Relaxed structures from a DFT study of these cases:
- an O vacancy with added 2 H near the interface of amorphous Al2O3 on amorphous InGaZn4O7
- an O vacancy near the interface of amorphous Al2O3 on amorphous InGaZn4O7

They can include metastable forms and reference structures, such as a clean host or a free molecule. Learned potentials proposed many of the starting structures, and made any amorphous part.

A periodic cell (Al52Ga11H2In11O154Zn44, charge +3, net moment 1 μB), relaxed in r2SCAN:
274
Lattice="11 0 0 0 11 0 0 0 25.5228" pbc="T T T"
Zn 0.533 1.403 0.047
Al 3.607 1.371 0.146
Zn 2.455 6.845 0.122
O 5.678 4.033 0.237
Zn 3.675 4.364 0.205
Zn 5.106 8.662 0.158
O 2.187 0.347 0.291
O 8.815 7.861 0.346
O 6.934 9.642 0.29
Ga 6.631 0.453 0.37
Al 10.647 4.743 0.452
In 7.389 5.677 0.728
Zn 10.714 7.972 0.689
O 3.232 8.783 0.736
O 5.934 7.278 1.268
Zn 8.654 2.154 1.367
O 3.032 5.654 1.479
O 10.463 1.514 1.796
O 4.059 1.89 1.772
O 6.891 1.196 2.029
O 7.859 3.774 2.11
In 7.717 8.403 2.09
In 5.822 3.113 2.305
O 10.806 4.623 2.256
O 0.905 7.666 2.269
Zn 4.532 6.542 2.376
Zn 1.407 5.773 2.584
O 8.169 6.427 2.604
Zn 2.49 8.883 2.589
Zn 10.75 10.861 2.732
Ga 3.06 0.952 3.044
O 9.572 9.297 2.969
Zn 0.314 2.799 3.102
O 1.713 10.628 3.094
O 4.956 4.859 3.285
In 8.951 4.783 3.63
O 6.986 9.582 3.613
Zn 10.63 7.786 3.737
O 3.857 7.894 3.655
Zn 6.328 0.568 3.808
O 2.16 2.435 3.783
O 4.395 10.971 3.857
O 5.6 2.45 4.365
Zn 5.345 8.899 4.438
O 2.007 5.493 4.468
In 3.456 3.866 4.574
Ga 8.702 10.001 4.583
O 10.229 3.325 4.735
O 10.328 0.152 4.761
Zn 5.824 5.727 4.796
O 9.963 6.315 4.963
Zn 2.683 7.311 5.12
O 1.009 8.403 5.057
Zn 1.123 10.365 5.07
O 7.723 0.421 5.341
O 7.615 4.985 5.331
O 6.385 7.365 5.595
Zn 4.306 0.468 5.723
In 0.406 4.826 5.708
O 8.964 8.642 5.809
Zn 9.465 1.569 5.872
Ga 8.179 6.847 5.888
O 4.686 4.613 6.039
In 6.485 3.21 6.145
O 2.448 0.178 6.243
O 5.173 9.747 6.181
O 1.834 3.549 6.654
In 10.759 7.99 6.73
Zn 1.508 1.641 6.949
O 3.365 7.754 6.89
Zn 6.716 10.806 6.91
O 5.41 1.425 7.04
O 8.197 2.397 7.151
Zn 5.395 8.18 7.265
O 0.614 6.145 7.409
Zn 2.746 9.575 7.492
O 10.714 1.455 7.579
O 8.789 6.881 7.722
O 0.799 9.376 7.786
Zn 4.685 5.082 7.901
O 6.268 4.017 8.188
Zn 2.37 6.771 8.207
O 6.739 9.541 8.418
Zn 9.714 2.842 8.523
Ga 1.976 3.789 8.5
O 5.607 6.714 8.493
Zn 4.222 1.168 8.556
Zn 0.042 10.876 8.696
Zn 6.995 2.313 8.772
Zn 7.297 5.599 8.828
O 2.574 2.099 8.949
Zn 10.253 5.684 8.88
O 3.871 10.278 8.943
O 3.14 5.078 9.084
In 8.392 8.482 9.152
O 8.789 4.455 9.304
O 0.402 3.991 9.403
O 9.495 10.147 9.74
O 5.681 1.391 9.916
O 2.43 7.668 9.867
O 8.583 2.026 10.062
Zn 5.687 10.223 10.073
O 10.387 7.14 10.172
Zn 5.487 7.277 10.349
O 1.152 10.974 10.331
O 7.491 7.042 10.374
In 2.825 9.593 10.688
Ga 8.553 0.382 10.857
Ga 1.033 7.26 10.947
In 2.164 1.685 11.026
Ga 8.421 3.664 11.073
Zn 3.466 5.096 11.093
O 4.755 8.826 11.244
O 6.59 3.898 11.275
Zn 0.419 4.345 11.345
Ga 5.414 2.455 11.374
O 7.132 10.407 11.373
Zn 10.784 9.991 11.454
O 3.721 3.203 11.624
Zn 8.949 6.892 11.661
O 3.491 0.275 11.847
O 9.631 4.914 11.788
O 4.875 6.139 11.901
O 1.69 5.784 11.988
O 1.15 8.736 12.028
O 0.71 2.634 12.209
O 9.725 0.378 12.286
O 9.333 8.581 12.613
Zn 6.431 5.301 12.666
O 8.396 2.619 12.825
Zn 4.643 7.819 12.935
Zn 7.752 9.616 13.003
O 5.609 1.623 13.126
Ga 10.127 1.987 13.174
Al 4.121 0.534 13.445
O 8.002 6.17 13.488
Zn 9.685 5.282 13.734
Zn 10.909 8.451 13.662
Al 2.005 6.109 13.814
Zn 4.216 3.294 13.91
O 3.008 7.563 14.015
O 6.306 8.229 14.026
Ga 7.051 2.495 14.066
Zn 1.519 2.685 14.141
O 6.112 4.127 14.246
O 2.644 4.508 14.244
O 3.134 1.658 14.278
O 0.301 6.582 14.32
O 10.38 3.682 14.359
O 4.209 9.995 14.431
O 0.109 1.293 14.549
O 1.094 9.586 14.697
O 7.139 10.559 14.675
Al 7.587 7.236 14.817
Al 2.729 9.008 14.989
Al 5.802 9.526 15.157
Al 0.318 10.92 15.511
O 7.659 1.917 15.716
O 8.944 7.912 15.688
Al 8.093 0.236 15.959
O 4.554 3.267 16.03
Al 5.85 4.767 15.982
Al 10.592 3.716 16.075
Al 2.92 4.451 16.093
O 4.323 5.71 16.095
O 6.761 6.386 16.093
O 9.691 10.486 16.066
O 1.362 3.292 16.187
Al 0.285 6.634 16.157
O 1.927 6.098 16.319
O 10.068 5.399 16.56
O 6.202 8.93 16.776
O 2.794 9.169 16.766
O 1.261 0.323 16.946
O 7.375 4.197 16.926
Al 9.604 8.919 16.932
O 4.814 0.165 16.96
O 0.204 8.134 17.128
Al 4.702 1.99 17.212
O 9.765 2.744 17.228
Al 1.445 2.019 17.42
Al 7.825 2.547 17.529
Al 3.038 10.857 17.492
Al 8.535 5.374 17.551
Al 3.438 6.242 17.598
Al 6.353 7.333 17.598
O 7.556 0.169 17.66
O 3.107 1.664 17.844
O 3.083 4.51 17.923
Al 5.989 10.296 18.072
O 6.032 2.516 18.232
Al 1.647 8.645 18.202
O 5.035 6.517 18.443
O 7.751 6.676 18.495
O 9.153 9.431 18.562
O 0.892 2.83 18.828
O 2.511 7.241 18.768
O 8.568 2.014 19.143
O 9.156 4.617 19.073
O 2.673 10.11 19.123
Al 8.768 0.225 19.219
Al 10.08 3.066 19.191
O 5.406 9.03 19.169
H 5.551 0.432 19.326
Al 2.363 3.814 19.337
O 0.582 8.898 19.675
Al 5.68 3.214 19.811
Al 9.866 8.581 19.92
O 1.357 5.117 19.986
O 10.388 0.371 20.104
O 3.867 3.19 20.121
O 6.499 4.783 20.118
Al 5.302 6.085 20.129
Al 8.232 5.653 20.195
Al 4.025 9.431 20.183
O 9.441 6.99 20.415
Al 2.311 6.683 20.48
Al 0.935 10.482 20.453
O 7.665 10.777 20.542
H 6.223 8.143 20.739
O 3.784 5.721 20.84
Al 6.113 0.474 20.951
O 1.619 1.017 21.041
O 10.599 3.186 20.988
O 5.81 2.179 21.212
O 6.155 7.276 21.19
O 3.082 8.319 21.2
Al 0.717 4.532 21.543
O 9.368 9.148 21.518
O 4.826 10.361 21.461
Al 10.844 1.548 21.653
Al 4.041 2.736 21.873
O 8.418 5.666 22.07
O 1.604 6.232 22.079
O 2.261 3.683 22.227
Al 9.014 7.417 22.167
Al 8.467 10.543 22.165
O 0.75 10.172 22.305
O 9.217 1.206 22.405
Al 3.332 5.306 22.643
Al 2.097 0.515 22.697
O 3.75 1.274 22.782
O 6.776 0.341 22.872
O 4.721 4.073 22.895
Al 3.391 8.318 22.99
O 10.802 4.776 23.116
Al 5.993 7.295 23.131
O 4.263 6.747 23.165
O 7.621 8.074 23.194
O 10.425 7.563 23.267
Al 4.826 10.784 23.279
O 0.875 1.684 23.415
Al 7.882 1.715 23.442
O 7.595 3.451 23.396
Al 8.982 4.67 23.406
Al 10.738 9.326 23.473
O 3.007 10.118 23.564
Al 0.79 6.416 23.677
O 5.133 8.914 23.692
O 9.134 10.059 23.836
Al 1.626 3.381 23.988
Al 6.079 4.267 23.983
O 2.008 7.906 24.077
O 2.353 5.165 24.226
O 6.575 5.935 24.185
Al 8.119 8.915 24.661
O 3.047 2.787 24.902
O 4.998 0.467 25.026
Al 2.135 9.664 25.121
O 7.998 1.441 25.167
O 9.053 4.861 25.196
O 0.364 9.55 25.162
O 0.481 3.347 25.385
O 0.409 6.263 25.482

A periodic cell (Al52Ga11H2In11O154Zn44, charge +2), relaxed in r2SCAN:
274
Lattice="11 0 0 0 11 0 0 0 25.5228" pbc="T T T"
Al 3.59 1.4 0.102
Zn 3.637 4.386 0.112
Zn 5.104 8.583 0.143
O 2.156 0.366 0.218
O 5.624 4.032 0.204
Zn 2.42 6.88 0.155
Zn 0.622 1.483 0.341
O 8.779 7.825 0.345
O 6.915 9.636 0.333
Al 10.668 4.681 0.415
Ga 6.598 0.439 0.452
In 7.418 5.702 0.713
Zn 10.67 7.883 0.74
O 3.227 8.788 0.75
O 5.934 7.245 1.299
Zn 8.613 2.17 1.42
O 3.018 5.639 1.444
O 4.003 1.905 1.742
O 10.422 1.536 1.896
O 6.853 1.225 2.082
O 7.812 3.806 2.106
In 7.697 8.385 2.117
O 10.838 4.542 2.206
In 5.764 3.14 2.305
O 0.897 7.61 2.279
Zn 4.497 6.533 2.385
Zn 1.409 5.72 2.589
O 8.26 6.428 2.583
Zn 2.46 8.871 2.606
Zn 10.727 10.834 2.765
O 9.553 9.284 2.957
Ga 3.064 0.951 3.054
O 1.699 10.635 3.064
Zn 0.32 2.79 3.202
O 4.914 4.866 3.293
In 8.938 4.77 3.642
O 6.964 9.575 3.606
Zn 10.599 7.767 3.736
O 3.83 7.89 3.655
O 2.162 2.417 3.812
O 4.388 10.967 3.845
Zn 6.3 0.594 3.86
O 5.533 2.492 4.376
Zn 5.322 8.907 4.448
O 1.987 5.462 4.467
In 3.458 3.84 4.635
Ga 8.666 9.996 4.581
O 10.309 0.136 4.768
O 10.212 3.342 4.755
Zn 5.807 5.71 4.801
O 9.963 6.295 4.972
O 0.985 8.399 5.034
Zn 2.653 7.282 5.115
Zn 1.099 10.357 5.078
O 7.695 0.415 5.327
O 7.607 4.973 5.332
O 6.392 7.355 5.545
Zn 4.29 0.435 5.733
In 0.395 4.833 5.743
O 8.964 8.623 5.777
Zn 9.449 1.563 5.877
Ga 8.167 6.841 5.892
O 4.672 4.648 6.071
O 2.425 0.167 6.236
In 6.466 3.21 6.181
O 5.153 9.724 6.202
O 1.845 3.561 6.646
In 10.75 7.968 6.721
O 3.295 7.709 6.882
Zn 6.705 10.786 6.91
O 5.411 1.421 7.014
Zn 1.541 1.648 6.987
O 8.204 2.399 7.15
Zn 5.356 8.104 7.209
O 0.586 6.133 7.457
Zn 2.77 9.553 7.454
O 10.732 1.46 7.572
O 8.803 6.898 7.722
O 0.802 9.34 7.781
Zn 4.682 5.086 7.951
O 6.24 3.992 8.21
Zn 2.346 6.795 8.26
Zn 4.247 1.162 8.53
Zn 9.71 2.846 8.497
Ga 1.982 3.828 8.493
O 5.61 6.727 8.507
O 6.856 9.648 8.462
Zn 0.037 10.861 8.628
Zn 7.007 2.299 8.774
Zn 7.289 5.594 8.815
O 2.614 2.134 8.896
O 3.887 10.27 8.909
Zn 10.239 5.698 8.953
O 3.124 5.108 9.123
In 8.415 8.485 9.164
O 8.784 4.446 9.287
O 0.41 3.977 9.407
O 9.559 10.136 9.79
O 5.683 1.367 9.908
O 2.367 7.673 9.937
Zn 5.722 10.217 10.027
O 8.619 2.005 10.071
O 1.252 0.016 10.213
O 10.32 7.146 10.292
Zn 5.501 7.284 10.346
O 7.495 7.073 10.393
In 2.874 9.589 10.65
Ga 8.581 0.366 10.87
In 2.224 1.719 10.968
Ga 8.442 3.646 11.049
Ga 0.992 7.248 11.043
Zn 3.425 5.112 11.161
O 4.782 8.838 11.244
O 6.618 3.85 11.275
Ga 5.434 2.432 11.362
Zn 0.45 4.317 11.353
Zn 10.945 10.191 11.37
O 7.127 10.456 11.383
O 3.746 3.19 11.602
Zn 8.863 6.877 11.74
O 3.466 0.272 11.847
O 9.652 4.855 11.761
O 4.888 6.131 11.887
O 1.659 5.76 12.034
O 1.015 8.785 12.038
O 0.745 2.581 12.187
O 9.75 0.325 12.318
Zn 6.398 5.247 12.647
O 8.436 2.583 12.863
Zn 4.676 7.797 12.944
Zn 7.518 9.693 13.037
O 5.641 1.589 13.117
Ga 10.169 1.975 13.169
O 8.896 8.349 13.187
Al 4.143 0.521 13.423
O 7.968 6.015 13.463
Zn 10.745 8.55 13.587
Zn 9.696 5.231 13.687
Zn 4.264 3.26 13.942
O 2.957 7.555 13.877
Al 1.935 6.088 13.968
Ga 7.086 2.447 14.085
Zn 1.581 2.671 14.124
O 6.27 8.266 14.085
O 6.136 4.069 14.232
O 2.727 4.466 14.196
O 0.149 6.662 14.169
O 3.192 1.628 14.327
O 10.508 3.702 14.343
O 4.194 9.979 14.36
O 0.134 1.314 14.554
Al 7.792 7.352 14.622
O 1.022 9.599 14.619
Al 2.673 9.004 14.804
O 7.064 10.573 14.786
Al 5.718 9.533 15.268
Al 0.311 10.926 15.491
O 7.695 1.909 15.78
O 9.075 7.8 15.836
Al 5.915 4.816 15.911
O 1.776 6.036 15.914
O 6.85 6.418 15.911
Al 8.068 0.211 16.037
Al 0.144 6.745 16.007
O 4.622 3.333 16.064
Al 10.717 3.764 16.059
Al 2.921 4.524 16.061
O 4.355 5.786 16.107
O 9.688 10.489 16.081
O 1.452 3.278 16.205
O 2.833 9.129 16.539
O 10.138 5.4 16.561
O 4.929 0.123 16.843
O 1.306 0.333 16.879
O 7.415 4.258 16.917
O 6.164 8.89 16.89
Al 9.684 8.944 16.984
O 0.287 8.17 17.124
Al 4.809 1.979 17.153
O 9.84 2.84 17.223
Al 3.104 10.811 17.268
Al 1.563 2 17.425
Al 6.514 7.24 17.445
Al 7.909 2.63 17.519
Al 8.641 5.381 17.537
O 7.578 0.055 17.739
Al 3.679 6.256 17.691
O 3.223 1.598 17.753
O 3.072 4.606 17.888
Al 1.773 8.657 18.103
Al 5.979 10.286 18.12
O 6.124 2.496 18.217
O 7.89 6.721 18.418
O 5.224 6.583 18.469
O 9.318 9.498 18.629
O 2.566 7.212 18.664
O 2.836 9.968 18.779
O 1.009 2.798 18.86
O 8.703 1.969 19.088
Al 10.163 3.103 19.135
O 9.158 4.607 19.081
Al 8.819 0.207 19.259
H 5.554 0.472 19.334
Al 2.409 3.912 19.339
O 5.273 9.158 19.368
O 0.672 8.824 19.732
Al 5.714 3.225 19.774
O 1.33 5.186 19.917
Al 9.936 8.508 19.932
H 5.822 8.706 20.046
O 3.905 3.195 20.072
O 6.529 4.779 20.074
Al 8.215 5.661 20.209
Al 5.392 6.162 20.203
O 10.534 0.461 20.316
Al 2.321 6.779 20.427
O 9.474 6.952 20.44
Al 3.691 9.832 20.35
O 7.708 10.816 20.588
O 3.784 5.762 20.742
Al 0.836 10.295 20.716
O 2.389 0.078 20.919
O 10.589 3.245 20.94
Al 6.143 0.493 20.991
O 5.845 2.205 21.199
O 6.285 7.236 21.203
O 3.037 8.378 21.204
Al 0.716 4.609 21.478
O 9.419 9.164 21.502
O 4.902 10.39 21.542
Al 10.629 1.671 21.729
Al 4.095 2.757 21.851
O 1.589 6.269 22.025
O 2.303 3.748 22.101
O 8.452 5.649 22.089
Al 9.003 7.419 22.175
Al 8.459 10.512 22.23
O 9.124 1.238 22.494
O 0.685 10.235 22.505
Al 3.338 5.335 22.564
Al 2.205 0.448 22.654
O 3.79 1.33 22.828
O 6.769 0.343 22.931
O 4.733 4.111 22.86
O 0.964 1.76 22.966
Al 6.034 7.302 22.996
Al 3.423 8.322 22.98
O 10.837 4.744 23.089
O 4.27 6.754 23.107
O 7.652 8.118 23.194
O 10.427 7.555 23.285
Al 4.88 10.781 23.324
O 7.574 3.463 23.429
Al 8.997 4.655 23.41
Al 7.803 1.726 23.532
Al 10.718 9.302 23.616
O 3.054 10.112 23.598
Al 0.821 6.414 23.658
O 5.16 8.899 23.713
Al 1.588 3.379 23.839
O 9.126 10.058 23.897
Al 6.068 4.322 23.978
O 2.333 5.16 24.148
O 2.022 7.908 24.073
O 6.581 5.98 24.184
Al 8.081 8.91 24.693
O 2.943 2.791 24.869
O 4.996 0.483 25.055
Al 2.131 9.645 25.124
O 7.958 1.436 25.238
O 0.385 3.248 25.22
O 9.068 4.844 25.189
O 0.366 9.473 25.277
O 0.42 6.214 25.464

A periodic cell (Al52Ga11H2In11O154Zn44, charge +4), relaxed in r2SCAN:
274
Lattice="11 0 0 0 11 0 0 0 25.5228" pbc="T T T"
Zn 0.455 1.342 0.039
O 0.266 6.193 -0.001
O 2.176 0.355 0.21
Al 3.582 1.4 0.181
O 5.637 3.97 0.245
Zn 3.66 4.358 0.247
Zn 2.29 6.834 0.238
O 8.707 7.773 0.3
Zn 5.07 8.632 0.281
Ga 6.65 0.452 0.417
O 6.983 9.666 0.431
Al 10.546 4.662 0.475
In 7.367 5.702 0.71
Zn 10.581 7.918 0.776
O 3.193 8.751 0.798
O 5.917 7.233 1.329
Zn 8.657 2.13 1.514
O 2.993 5.615 1.492
O 10.48 1.485 1.829
O 3.934 1.949 1.823
O 6.837 1.222 2.072
In 7.704 8.366 2.108
O 7.832 3.756 2.155
O 0.898 7.581 2.25
In 5.786 3.104 2.335
O 10.782 4.517 2.263
Zn 4.493 6.504 2.401
Zn 1.36 5.684 2.603
O 8.243 6.398 2.578
Zn 2.472 8.813 2.648
Zn 10.769 10.78 2.666
O 9.588 9.239 2.916
O 1.719 10.582 3.049
Ga 3.057 0.904 3.097
Zn 0.318 2.723 3.153
O 4.945 4.836 3.295
In 8.953 4.747 3.644
O 7 9.538 3.625
Zn 10.616 7.735 3.728
O 3.857 7.853 3.673
Zn 6.329 0.522 3.811
O 4.421 10.909 3.81
O 2.119 2.303 4.009
O 5.476 2.436 4.411
O 2.018 5.42 4.442
Zn 5.325 8.906 4.435
Ga 8.721 9.974 4.54
In 3.502 3.817 4.627
O 10.365 0.104 4.709
O 10.271 3.294 4.771
Zn 5.85 5.716 4.785
O 9.973 6.266 4.944
O 1.026 8.333 5.012
Zn 1.146 10.274 5.026
Zn 2.696 7.215 5.12
O 7.736 0.398 5.275
O 7.634 4.946 5.339
O 6.457 7.355 5.526
Zn 4.362 0.486 5.684
In 0.423 4.842 5.717
Zn 9.458 1.539 5.78
O 9.036 8.621 5.758
Ga 8.23 6.841 5.853
O 2.481 0.165 6.148
In 6.498 3.207 6.15
O 4.728 4.644 6.055
O 5.127 9.718 6.2
Zn 1.448 1.746 6.272
O 1.923 3.583 6.603
In 10.81 8.006 6.73
Zn 6.747 10.731 6.837
O 3.385 7.652 6.855
O 5.497 1.392 7.035
O 8.241 2.344 7.1
Zn 5.428 8.067 7.171
Zn 2.93 9.544 7.34
O 10.882 1.486 7.4
O 0.64 6.149 7.406
O 8.854 6.881 7.684
O 0.97 9.315 7.754
Zn 4.728 5.051 7.93
O 6.282 3.941 8.22
Zn 2.403 6.765 8.217
Zn 9.797 2.797 8.336
Ga 2.039 3.687 8.45
O 6.897 9.587 8.384
Zn 4.282 1.115 8.499
O 5.689 6.685 8.473
Zn 0.294 10.937 8.47
Zn 7.004 2.181 8.649
Zn 7.363 5.577 8.659
Zn 10.353 5.671 8.877
O 3.955 10.234 8.888
O 2.81 2.162 9.059
O 8.877 4.423 9.076
O 3.143 5.053 9.056
In 8.43 8.429 9.13
O 0.479 3.934 9.367
O 9.684 10.084 9.553
O 5.79 1.275 9.908
O 2.471 7.617 9.915
O 8.733 1.956 9.983
Zn 5.766 10.144 9.957
O 1.304 10.981 10.197
O 10.425 7.071 10.262
Zn 5.624 7.233 10.31
O 7.605 6.968 10.374
Ga 8.628 0.251 10.585
In 2.934 9.552 10.604
Ga 8.516 3.667 10.752
In 2.305 1.657 10.998
Zn 3.536 5.058 10.992
Ga 1.087 7.201 10.993
Zn 10.955 9.964 11.134
O 4.842 8.781 11.183
O 7.311 10.198 11.197
Ga 5.549 2.367 11.331
O 6.775 3.744 11.307
Zn 0.545 4.279 11.307
O 9.716 4.72 11.646
O 3.891 3.184 11.683
Zn 9.013 6.735 11.707
O 4.952 6.045 11.834
O 3.524 0.208 11.869
O 1.783 5.737 12.015
O 1.088 8.726 12.02
O 0.767 2.511 12.131
O 9.698 0.092 12.167
Zn 6.474 5.2 12.597
Zn 4.757 7.737 12.827
Ga 10.242 1.674 12.916
Zn 7.986 9.701 12.891
O 5.777 1.481 13.071
O 8.653 2.616 13.09
O 9.131 8.184 13.152
Al 4.214 0.578 13.406
O 8.097 5.852 13.391
Zn 9.404 4.513 13.57
Zn 4.235 3.408 13.75
Zn 10.965 8.502 13.668
Al 2.147 6.206 13.79
O 6.434 8.005 13.9
O 3.182 7.669 13.982
Ga 7.128 2.351 14.08
Zn 1.543 2.738 14.143
O 3.241 1.76 14.235
O 6.161 3.979 14.214
O 10.983 4.048 14.378
O 2.957 4.738 14.364
O 0.611 6.826 14.426
O 0.082 1.374 14.468
Al 8.014 7.233 14.524
O 4.382 10.086 14.452
O 7.269 10.415 14.643
O 1.2 9.731 14.662
Al 5.954 9.293 14.932
Al 2.83 9.111 14.953
Al 0.333 0.023 15.453
O 7.734 1.81 15.781
O 9.015 7.949 15.791
H 4.645 0.086 15.894
Al 6.062 4.741 15.884
O 7.213 6.247 15.889
Al 8.138 0.127 15.967
Al 10.86 3.943 16.087
O 9.772 10.512 16.085
O 4.616 3.472 16.152
Al 3.072 4.567 16.194
Al 0.515 6.733 16.175
O 1.612 3.424 16.26
O 2.209 6.225 16.412
O 4.852 5.999 16.481
O 5.221 0.432 16.608
O 10.263 5.544 16.651
O 5.997 8.761 16.656
O 2.992 9.377 16.699
O 1.163 0.601 16.866
O 7.434 4.119 16.892
Al 9.702 8.95 16.959
O 9.958 2.911 17.128
Al 4.792 2.119 17.226
O 0.314 8.215 17.164
Al 6.225 7.029 17.292
Al 8.081 2.59 17.439
Al 8.547 5.468 17.361
Al 1.614 2.18 17.484
Al 2.6 10.826 17.57
Al 3.541 6.444 17.738
Al 5.999 10.184 17.682
O 7.584 10.872 17.655
O 3.25 1.487 17.805
O 3.259 4.686 18.068
O 6.064 2.387 18.379
O 7.593 6.567 18.393
Al 1.432 8.584 18.477
O 9.332 9.405 18.618
O 4.989 7.096 18.695
O 2.425 7.251 18.82
O 8.814 1.847 18.906
O 1.052 3.008 18.874
O 9.064 4.539 18.978
O 1.944 10.178 19.02
Al 10.169 3.102 19.087
O 4.964 9.967 19.123
Al 8.824 0.111 19.259
Al 2.43 4.114 19.503
H 4.592 10.802 19.454
Al 5.593 3.241 19.854
Al 9.803 8.465 20.008
O 6.332 4.859 20.092
Al 8.113 5.59 20.073
O 0.557 8.483 20.067
O 3.798 3.175 20.183
O 1.189 5.251 20.163
Al 5.202 6.217 20.232
O 10.362 0.172 20.289
O 9.271 6.901 20.379
Al 2.114 6.846 20.531
Al 0.935 10.288 20.576
O 7.637 10.925 20.572
Al 4.73 8.919 20.714
O 3.614 5.741 20.809
O 10.548 3.04 20.906
O 1.605 0.859 21.131
O 3.083 8.472 21.139
O 5.727 2.191 21.248
O 5.758 7.56 21.253
Al 6.28 0.585 21.407
Al 0.544 4.35 21.531
O 9.157 9.065 21.493
O 5.056 10.354 21.645
Al 10.879 1.44 21.654
Al 3.953 2.698 21.941
O 8.246 5.599 22.011
O 2.138 3.713 22.219
Al 8.865 7.354 22.164
Al 8.569 10.558 22.208
O 1.72 6.628 22.252
O 9.316 1.206 22.512
O 0.736 10.006 22.458
Al 3.248 5.378 22.684
Al 2.073 0.41 22.792
O 3.717 1.191 22.84
O 4.614 4.104 22.898
Al 2.81 8.134 22.901
O 6.959 0.412 23.031
O 10.689 4.832 23.01
Al 5.848 7.38 23.198
O 7.554 7.961 23.216
O 4.082 6.899 23.257
O 10.297 7.503 23.271
O 0.883 1.644 23.43
O 7.534 3.405 23.425
Al 8.852 4.688 23.38
Al 4.727 10.624 23.467
Al 8.044 1.728 23.614
O 2.993 9.943 23.603
Al 0.639 6.362 23.732
Al 10.713 9.214 23.677
O 5.38 8.995 23.942
O 9.104 9.973 23.864
Al 1.598 3.349 24.019
Al 6.001 4.237 23.998
O 2.213 5.164 24.218
O 6.412 5.92 24.188
O 1.705 7.956 24.289
Al 7.979 8.879 24.654
O 3.04 2.809 24.895
O 4.994 0.501 25.092
O 8.975 4.813 25.165
Al 2.066 9.627 25.233
O 8.099 1.418 25.308
O 0.377 3.3 25.328
O 0.258 9.614 25.37
